Relaxed structures from a DFT study of Cl on O's site in Al2O3 (R-3c)

They can include metastable forms and reference structures, such as a clean host or a free molecule. Learned potentials proposed many of the starting structures, and made any amorphous part.

A periodic cell (Al76ClO113, charge +1), relaxed in HSE06:
190
Lattice="4.7529 10.9763 -4.3267 7.1293 -9.6043 -4.3267 -11.8822 -1.372 -4.3267" pbc="T T T"
O -0.732 -1.478 -11.902
O 1.641 0.11 -11.899
O -0.94 1.369 -11.9
Al -0.013 0.008 -11.059
Al -0.003 -2.712 -10.6
Al 2.359 1.346 -10.568
Al -2.385 1.366 -10.581
O 0.953 -4.064 -9.768
O 5.464 1.273 -9.75
O -1.617 -5.382 -9.737
O -3.818 -4.128 -9.723
O -1.636 -2.864 -9.732
O 3.115 -2.849 -9.729
O -4.02 -1.266 -9.742
O 0.73 -1.251 -9.739
O 5.48 -1.257 -9.735
O -1.46 -0.004 -9.739
O 3.296 -0.001 -9.736
O -4.028 1.255 -9.746
O 0.711 1.265 -9.726
O -1.669 2.851 -9.729
O 3.031 2.852 -9.698
O -3.844 4.113 -9.736
O 0.808 4.153 -9.656
O -1.688 5.381 -9.725
Al 0.094 -5.409 -9.021
Al -4.755 -5.495 -8.889
Al -2.374 -1.379 -8.901
Al 2.377 -1.368 -8.892
Al 7.128 -1.371 -8.889
Al -4.755 2.737 -8.906
Al -0.046 2.726 -8.854
Al 4.731 2.746 -8.888
Al -2.393 6.866 -8.883
Al -4.784 -8.242 -8.419
Al -2.367 -4.127 -8.4
Al 2.411 -4.097 -8.408
Al -4.743 -0.013 -8.43
Al 0.001 -0.001 -8.418
Al 4.751 0.003 -8.409
Al 9.5 0.001 -8.414
Al -2.391 4.117 -8.406
Al -4.755 8.231 -8.417
Al 2.369 4.124 -8.33
O -0.917 -9.661 -7.606
Cl -0.805 -6.883 -7.571
O -5.494 -6.749 -7.561
O 1.448 -5.476 -7.591
O -5.491 -4.221 -7.566
O -0.709 -4.233 -7.554
O 4.036 -4.226 -7.565
O -3.092 -2.643 -7.573
O 1.653 -2.63 -7.571
O 6.407 -2.632 -7.564
O -5.665 -1.392 -7.598
O -0.918 -1.37 -7.577
O 3.834 -1.37 -7.571
O 8.587 -1.372 -7.567
O -3.101 -0.122 -7.576
O 1.648 -0.11 -7.574
O 6.4 -0.111 -7.578
O -5.47 1.476 -7.6
O -0.733 1.476 -7.565
O 4.018 1.489 -7.576
O 8.768 1.483 -7.582
O -3.3 2.738 -7.571
O 6.199 2.747 -7.582
O -5.481 4.007 -7.571
O 4.025 4.009 -7.562
O 8.766 4.002 -7.58
O -7.853 5.604 -7.572
O -3.108 5.6 -7.566
O -5.675 6.869 -7.581
O -0.928 6.854 -7.564
O -3.108 8.112 -7.57
O -3.16 -8.366 -7.539
O -3.331 -5.489 -7.539
O 1.438 2.748 -7.548
O -0.753 3.998 -7.545
O 1.637 5.606 -7.543
Al -7.119 1.372 -6.814
Al -7.149 -6.873 -6.727
Al 2.371 -6.859 -6.748
Al -4.74 -2.738 -6.736
Al 0.008 -2.712 -6.733
Al 4.761 -2.739 -6.728
Al 9.511 -2.743 -6.73
Al -2.375 1.361 -6.731
Al 2.371 1.37 -6.727
Al 7.124 1.372 -6.742
Al -4.746 5.499 -6.743
Al -0.014 5.485 -6.713
Al 4.755 5.497 -6.723
Al -2.374 9.58 -6.722
Al -2.683 -6.893 -6.563
Al 2.371 -9.611 -6.255
Al -7.127 -1.416 -6.29
Al -2.358 -1.379 -6.258
Al -9.494 2.729 -6.256
Al -4.73 2.739 -6.267
Al 4.751 -5.487 -6.247
Al -4.838 -5.435 -6.235
Al 2.383 -1.368 -6.249
Al 7.138 -1.378 -6.248
Al -0.004 2.746 -6.228
Al 4.754 2.744 -6.249
Al -2.374 6.856 -6.242
Al 2.369 6.862 -6.236
Al 7.127 6.866 -6.242
Al 0.023 -5.371 -6.121
O -6.313 0.034 -5.488
O 3.085 -8.116 -5.424
O 5.669 -6.861 -5.407
O 0.901 -6.837 -5.407
O -1.683 -5.599 -5.373
O 3.093 -5.595 -5.415
O 7.873 -5.607 -5.394
O -8.784 -4.003 -5.405
O -4.037 -4.004 -5.397
O 0.758 -3.952 -5.376
O 5.484 -4.007 -5.402
O -6.207 -2.755 -5.411
O -1.444 -2.749 -5.408
O 3.305 -2.74 -5.407
O -8.773 -1.492 -5.42
O -3.998 -1.509 -5.417
O 0.731 -1.471 -5.411
O 5.486 -1.488 -5.414
O -1.643 0.107 -5.41
O 3.106 0.113 -5.415
O -8.553 1.309 -5.446
O -3.816 1.364 -5.419
O 0.922 1.374 -5.402
O 5.676 1.369 -5.422
O -6.382 2.603 -5.443
O -1.649 2.629 -5.398
O 3.105 2.635 -5.408
O -4.027 4.23 -5.406
O 0.725 4.23 -5.395
O 5.479 4.23 -5.411
O -1.457 5.49 -5.397
O 3.297 5.492 -5.406
O 0.724 6.75 -5.396
O 5.478 6.752 -5.408
O 3.101 8.346 -5.407
O 0.916 9.604 -5.412
Al 4.736 -8.236 -4.574
Al -9.524 -0.023 -4.577
Al -4.661 -0.04 -4.581
Al 0.003 0.004 -4.566
Al 4.758 -0.003 -4.59
Al -2.373 4.115 -4.564
Al 2.376 4.119 -4.568
Al 4.752 8.239 -4.575
Al -2.389 -4.101 -4.548
Al 2.404 -4.104 -4.545
Al -7.005 1.091 -4.254
Al 2.368 -6.856 -4.09
Al -4.762 -2.76 -4.083
Al 0.004 -2.728 -4.071
Al 4.754 -2.742 -4.091
Al -2.361 1.38 -4.085
Al 2.377 1.368 -4.09
Al 0.004 5.489 -4.074
Al 4.757 5.498 -4.094
O -5.476 -1.267 -3.253
O 4.022 -1.266 -3.254
O -3.281 -0.006 -3.252
O -5.462 1.232 -3.281
O 4.037 1.249 -3.269
O 3.835 4.12 -3.255
O 1.645 -5.371 -3.247
O -0.921 -4.112 -3.243
O 3.832 -4.115 -3.243
O -3.108 -2.856 -3.242
O 1.652 -2.849 -3.235
O -0.727 -1.256 -3.242
O 1.456 0.002 -3.245
O -0.723 1.263 -3.243
O -3.107 2.857 -3.247
O 1.656 2.854 -3.24
O -0.918 4.115 -3.237
O 1.656 5.373 -3.235
Al -2.374 -1.376 -2.399
Al 2.371 -1.369 -2.403
Al 0.004 2.745 -2.404
Al -0.006 0.001 -1.925
O 0.917 -1.365 -1.083
O -1.656 -0.11 -1.085
O 0.721 1.483 -1.08

A periodic cell (Al76ClO113, charge +1), relaxed in DD-r2SCAN (32.2% exact exchange):
190
Lattice="4.7188 10.8976 -4.2966 7.0782 -9.5354 -4.2966 -11.797 -1.3622 -4.2966" pbc="T T T"
O -0.726 -1.466 -11.819
O 1.63 0.109 -11.817
O -0.931 1.36 -11.817
Al -0.012 0.009 -10.981
Al -0.001 -2.692 -10.527
Al 2.343 1.337 -10.495
Al -2.367 1.357 -10.508
O -1.604 -5.343 -9.671
O -3.791 -4.097 -9.656
O 0.947 -4.034 -9.7
O -1.622 -2.842 -9.664
O 3.094 -2.827 -9.661
O -3.989 -1.257 -9.674
O 0.726 -1.242 -9.671
O 5.442 -1.248 -9.667
O -1.45 -0.003 -9.672
O 3.273 -0.001 -9.668
O -3.997 1.247 -9.679
O 0.707 1.258 -9.658
O 5.427 1.265 -9.683
O -1.656 2.831 -9.662
O -3.816 4.085 -9.668
O -1.674 5.344 -9.658
O 3.009 2.831 -9.629
O 0.803 4.124 -9.589
Al 0.094 -5.37 -8.958
Al -4.719 -5.455 -8.827
Al -2.356 -1.368 -8.838
Al 2.361 -1.358 -8.829
Al 7.078 -1.36 -8.827
Al -4.719 2.718 -8.843
Al -0.044 2.707 -8.791
Al 4.699 2.727 -8.825
Al -2.374 6.817 -8.82
Al -4.749 -8.182 -8.362
Al 2.395 -4.067 -8.35
Al -4.707 -0.012 -8.372
Al 0.002 0 -8.36
Al 4.718 0.003 -8.352
Al 9.433 0.002 -8.357
Al -4.719 8.172 -8.359
Al -2.35 -4.096 -8.343
Al -2.372 4.088 -8.348
Al 2.353 4.096 -8.273
O -0.908 -9.591 -7.553
O -3.137 -8.305 -7.486
Cl -0.799 -6.835 -7.519
O -5.453 -6.7 -7.509
O -3.306 -5.449 -7.485
O 1.44 -5.436 -7.538
O -5.451 -4.189 -7.513
O -0.703 -4.2 -7.501
O 4.008 -4.194 -7.513
O -3.069 -2.624 -7.52
O 1.642 -2.611 -7.519
O 6.362 -2.613 -7.512
O -5.623 -1.382 -7.545
O -0.909 -1.359 -7.524
O 3.808 -1.359 -7.518
O 8.527 -1.362 -7.515
O -3.078 -0.119 -7.523
O 1.637 -0.108 -7.522
O 6.355 -0.109 -7.526
O -5.429 1.466 -7.548
O -0.727 1.465 -7.512
O 3.99 1.478 -7.523
O 8.706 1.473 -7.529
O -3.274 2.719 -7.519
O 1.429 2.729 -7.495
O 6.156 2.728 -7.529
O -5.44 3.979 -7.519
O -0.747 3.971 -7.493
O 3.996 3.982 -7.509
O 8.704 3.975 -7.527
O -7.796 5.564 -7.519
O -3.085 5.56 -7.514
O 1.626 5.566 -7.49
O -5.632 6.82 -7.529
O -0.919 6.806 -7.512
O -3.085 8.055 -7.517
Al -7.066 1.363 -6.766
Al -7.096 -6.822 -6.679
Al 2.355 -6.809 -6.7
Al -4.705 -2.717 -6.689
Al 0.01 -2.691 -6.686
Al 4.728 -2.719 -6.681
Al 9.444 -2.722 -6.683
Al -2.357 1.353 -6.684
Al 2.355 1.361 -6.679
Al 7.074 1.363 -6.695
Al -0.013 5.447 -6.665
Al -4.711 5.461 -6.696
Al 4.722 5.458 -6.675
Al -2.356 9.511 -6.674
Al -2.663 -6.843 -6.517
Al 2.356 -9.542 -6.212
Al -4.802 -5.395 -6.193
Al 4.718 -5.447 -6.204
Al -7.075 -1.406 -6.248
Al -2.341 -1.368 -6.216
Al 2.367 -1.358 -6.206
Al 7.088 -1.368 -6.205
Al -9.425 2.71 -6.214
Al -4.695 2.72 -6.225
Al -0.003 2.727 -6.185
Al 4.721 2.725 -6.206
Al -2.356 6.808 -6.2
Al 2.353 6.813 -6.194
Al 7.077 6.817 -6.2
Al 0.024 -5.331 -6.08
O 3.065 -8.058 -5.387
O 0.895 -6.787 -5.368
O 5.628 -6.811 -5.37
O 3.072 -5.553 -5.377
O 7.818 -5.566 -5.356
O -8.719 -3.974 -5.368
O -4.006 -3.975 -5.36
O 5.446 -3.979 -5.365
O -6.162 -2.735 -5.374
O -1.434 -2.728 -5.37
O 3.282 -2.72 -5.37
O -8.708 -1.479 -5.382
O -3.968 -1.497 -5.38
O 0.727 -1.459 -5.373
O 5.449 -1.476 -5.377
O -6.266 0.034 -5.45
O -1.63 0.107 -5.372
O 3.085 0.113 -5.378
O -8.491 1.299 -5.41
O -3.788 1.355 -5.381
O 0.916 1.365 -5.365
O 5.636 1.36 -5.385
O -6.334 2.586 -5.406
O -1.635 2.612 -5.361
O 3.084 2.617 -5.371
O -3.996 4.2 -5.369
O 0.721 4.199 -5.358
O 5.441 4.2 -5.373
O -1.446 5.451 -5.36
O 3.274 5.453 -5.368
O 0.72 6.703 -5.359
O 5.44 6.705 -5.371
O 3.081 8.286 -5.37
O 0.91 9.536 -5.374
O -1.67 -5.557 -5.335
O 0.754 -3.924 -5.339
Al 4.725 -0.002 -4.557
Al 4.703 -8.176 -4.541
Al -2.371 -4.07 -4.515
Al 2.388 -4.074 -4.512
Al -9.455 -0.023 -4.544
Al -4.627 -0.039 -4.549
Al 0.004 0.005 -4.534
Al -2.355 4.086 -4.532
Al 2.36 4.09 -4.536
Al 4.719 8.18 -4.542
Al -6.953 1.083 -4.226
Al 2.353 -6.806 -4.062
Al -4.727 -2.74 -4.056
Al 4.721 -2.722 -4.063
Al -2.343 1.371 -4.058
Al 2.361 1.359 -4.062
Al 4.724 5.459 -4.066
Al 0.005 -2.708 -4.043
Al 0.005 5.451 -4.046
O -5.422 1.224 -3.259
O 1.634 -5.332 -3.225
O -0.912 -4.082 -3.221
O 3.807 -4.085 -3.221
O -3.085 -2.834 -3.219
O 1.641 -2.828 -3.212
O -5.436 -1.258 -3.231
O 3.994 -1.256 -3.231
O -0.721 -1.247 -3.219
O -3.256 -0.006 -3.23
O 1.448 0.003 -3.223
O 4.009 1.241 -3.247
O -0.718 1.256 -3.22
O -3.084 2.836 -3.225
O 1.645 2.834 -3.218
O -0.91 4.087 -3.214
O 3.809 4.091 -3.233
O 1.644 5.336 -3.213
Al -2.356 -1.365 -2.382
Al 2.356 -1.359 -2.386
Al 0.005 2.726 -2.387
Al -0.005 0.002 -1.912
O 0.911 -1.355 -1.075
O -1.642 -0.108 -1.077
O 0.717 1.472 -1.073

A periodic cell (Al76ClO113, charge +1), relaxed in r2SCAN:
190
Lattice="4.7594 10.9914 -4.332 7.1392 -9.6175 -4.332 -11.8986 -1.3739 -4.332" pbc="T T T"
O -0.732 -1.479 -11.916
O 1.644 0.11 -11.914
O -0.939 1.371 -11.914
Al -0.013 0.009 -11.074
Al -0.001 -2.716 -10.612
Al 2.363 1.349 -10.579
Al -2.387 1.369 -10.593
O 0.955 -4.07 -9.78
O -4.024 -1.268 -9.754
O 0.732 -1.253 -9.751
O -1.462 -0.003 -9.751
O -4.032 1.258 -9.758
O 5.473 1.276 -9.762
O -1.618 -5.389 -9.75
O -3.823 -4.133 -9.735
O -1.637 -2.867 -9.744
O 3.12 -2.852 -9.741
O 5.489 -1.259 -9.747
O 3.301 -0.001 -9.748
O 0.713 1.268 -9.737
O -1.67 2.856 -9.741
O 3.036 2.855 -9.709
O -3.848 4.12 -9.748
O 0.811 4.158 -9.67
O -1.688 5.39 -9.737
Al 0.095 -5.417 -9.033
Al -4.76 -5.502 -8.901
Al -2.376 -1.38 -8.913
Al 2.381 -1.369 -8.904
Al 7.139 -1.372 -8.902
Al -4.76 2.741 -8.918
Al -0.044 2.731 -8.866
Al 4.74 2.75 -8.9
Al -2.395 6.876 -8.895
Al -4.79 -8.253 -8.429
Al -2.37 -4.131 -8.409
Al 2.416 -4.102 -8.417
Al -4.748 -0.012 -8.439
Al 0.002 0 -8.427
Al 4.759 0.003 -8.418
Al 9.514 0.002 -8.423
Al -2.393 4.124 -8.415
Al -4.76 8.243 -8.426
Al 2.374 4.131 -8.339
O -0.916 -9.674 -7.615
Cl -0.805 -6.892 -7.581
O -5.501 -6.758 -7.571
O 1.452 -5.483 -7.6
O -5.498 -4.225 -7.575
O -0.709 -4.236 -7.563
O 4.042 -4.23 -7.575
O -3.096 -2.646 -7.582
O 1.656 -2.634 -7.581
O 6.417 -2.635 -7.574
O -5.671 -1.393 -7.606
O -0.917 -1.371 -7.586
O 3.841 -1.371 -7.58
O 8.601 -1.373 -7.577
O -3.105 -0.12 -7.585
O 1.651 -0.109 -7.584
O 6.41 -0.11 -7.588
O -5.476 1.479 -7.61
O -0.733 1.478 -7.575
O 4.025 1.491 -7.585
O 8.781 1.486 -7.591
O -3.302 2.742 -7.581
O 1.441 2.753 -7.557
O 6.209 2.752 -7.591
O -5.487 4.014 -7.581
O -0.753 4.005 -7.555
O 4.031 4.016 -7.57
O 8.779 4.009 -7.589
O -7.863 5.612 -7.581
O -3.112 5.607 -7.576
O 1.64 5.614 -7.552
O -5.681 6.879 -7.591
O -0.927 6.865 -7.574
O -3.111 8.124 -7.579
O -3.163 -8.376 -7.548
O -3.334 -5.496 -7.548
Al 2.376 -6.868 -6.757
Al -7.127 1.375 -6.824
Al 7.135 1.374 -6.752
Al -4.751 5.507 -6.753
Al -7.157 -6.881 -6.737
Al -4.745 -2.741 -6.746
Al 0.01 -2.715 -6.743
Al 4.768 -2.742 -6.737
Al 9.525 -2.746 -6.74
Al -2.377 1.364 -6.741
Al 2.376 1.373 -6.737
Al -0.013 5.494 -6.722
Al 4.763 5.505 -6.732
Al -2.377 9.593 -6.731
Al -2.684 -6.902 -6.573
Al 2.376 -9.624 -6.261
Al 4.759 -5.494 -6.253
Al -7.136 -1.417 -6.296
Al -2.361 -1.38 -6.265
Al 2.388 -1.369 -6.255
Al 7.149 -1.379 -6.254
Al -9.507 2.734 -6.263
Al -4.735 2.744 -6.274
Al 4.762 2.749 -6.255
Al -4.843 -5.442 -6.242
Al -0.003 2.751 -6.234
Al -2.376 6.866 -6.248
Al 2.373 6.872 -6.242
Al 7.138 6.876 -6.248
Al 0.024 -5.378 -6.128
O -6.321 0.035 -5.493
O -8.565 1.311 -5.454
O -6.389 2.608 -5.451
O 3.091 -8.127 -5.431
O 5.677 -6.869 -5.414
O 0.903 -6.846 -5.412
O -1.684 -5.605 -5.379
O 3.099 -5.601 -5.421
O 7.885 -5.614 -5.4
O -8.794 -4.008 -5.412
O -4.041 -4.009 -5.404
O 0.76 -3.958 -5.383
O 5.493 -4.013 -5.409
O -6.215 -2.758 -5.417
O -1.446 -2.752 -5.414
O 3.31 -2.743 -5.414
O -8.784 -1.492 -5.427
O -4.003 -1.509 -5.424
O 0.734 -1.472 -5.417
O 5.495 -1.489 -5.421
O -1.643 0.108 -5.417
O 3.111 0.114 -5.422
O -3.821 1.367 -5.426
O 0.924 1.376 -5.409
O 5.685 1.371 -5.429
O -1.649 2.634 -5.405
O 3.111 2.64 -5.415
O -4.03 4.236 -5.413
O 0.727 4.236 -5.402
O 5.488 4.236 -5.417
O -1.458 5.498 -5.404
O 3.302 5.5 -5.412
O 0.726 6.761 -5.403
O 5.487 6.763 -5.415
O 3.107 8.358 -5.414
O 0.918 9.618 -5.418
Al 4.743 -8.247 -4.581
Al -2.392 -4.105 -4.554
Al 2.409 -4.109 -4.551
Al -9.537 -0.023 -4.584
Al -4.667 -0.039 -4.588
Al 0.005 0.005 -4.573
Al 4.766 -0.002 -4.596
Al -2.375 4.121 -4.571
Al 2.38 4.125 -4.575
Al 4.76 8.251 -4.582
Al -7.014 1.094 -4.258
Al 2.373 -6.865 -4.093
Al -4.767 -2.763 -4.087
Al 0.005 -2.731 -4.074
Al 4.762 -2.745 -4.095
Al -2.363 1.382 -4.089
Al 2.381 1.371 -4.094
Al 0.005 5.498 -4.078
Al 4.765 5.506 -4.098
O 1.648 -5.378 -3.251
O -5.483 -1.269 -3.257
O 4.028 -1.267 -3.257
O -3.284 -0.006 -3.257
O -5.469 1.235 -3.285
O 4.044 1.252 -3.273
O -3.11 2.861 -3.251
O 3.842 4.127 -3.26
O -0.92 -4.117 -3.247
O 3.839 -4.12 -3.247
O -3.112 -2.859 -3.246
O 1.656 -2.852 -3.239
O -0.728 -1.258 -3.246
O 1.46 0.003 -3.249
O -0.724 1.266 -3.247
O 1.659 2.858 -3.245
O -0.918 4.122 -3.241
O 1.659 5.382 -3.239
Al -2.376 -1.377 -2.404
Al 2.376 -1.37 -2.407
Al 0.005 2.75 -2.409
Al -0.005 0.002 -1.926
O 0.919 -1.366 -1.084
O -1.656 -0.109 -1.086
O 0.723 1.485 -1.081
